Relaxed structures: P63mc CdBr2(0001) [4H polytype] on P63/mmc BN(0001)

3 cells of CdBr2(0001) on 7 of BN(0001), with [1-100] along [5-4-10]; the film is strained by −4.2% and −4.2% in the plane and +4.5% along its normal. The learned potential PET-MAD placed the film on the substrate, for up to three pairs of terminations. DFT then relaxed up to 6 Å on each side of the interface, with the rest of the substrate held and the rest of the film rigid, and the same atoms of each slab alone.

The strained slab of P63mc CdBr2(0001) [4H polytype] alone (24 Br and 12 Cd atoms), relaxed in r2SCAN+rVV10:
36
Lattice="-1.2511 6.5011 0 -5.0046 -4.3341 0 0 0 36" pbc="T T F"
Br -4.308 -0.115 6.541
Br -0.557 0.606 6.541
Br -3.058 3.494 6.54
Cd -3.891 -2.282 8.188
Cd -2.64 1.331 8.192
Cd -1.389 4.941 8.19
Br -2.221 -0.838 9.832
Br -4.725 2.052 9.831
Br -0.969 2.775 9.833
Br -4.307 -0.109 13.053
Br -0.553 0.613 13.053
Br -3.055 3.502 13.053
Cd -2.222 -0.832 14.704
Cd -4.724 2.058 14.704
Cd -0.971 2.78 14.704
Br -3.891 -2.276 16.358
Br -2.64 1.336 16.358
Br -1.389 4.947 16.358
Br -4.309 -0.108 19.642
Br -0.555 0.614 19.642
Br -3.058 3.503 19.642
Cd -3.891 -2.275 21.297
Cd -2.639 1.337 21.297
Cd -1.388 4.949 21.297
Br -2.223 -0.83 22.953
Br -4.725 2.06 22.953
Br -0.972 2.782 22.953
Br -4.303 -0.11 26.175
Br -0.55 0.612 26.175
Br -3.052 3.501 26.175
Cd -2.218 -0.833 27.814
Cd -4.72 2.057 27.814
Cd -0.967 2.779 27.814
Br -3.887 -2.276 29.46
Br -2.636 1.336 29.46
Br -1.385 4.947 29.46
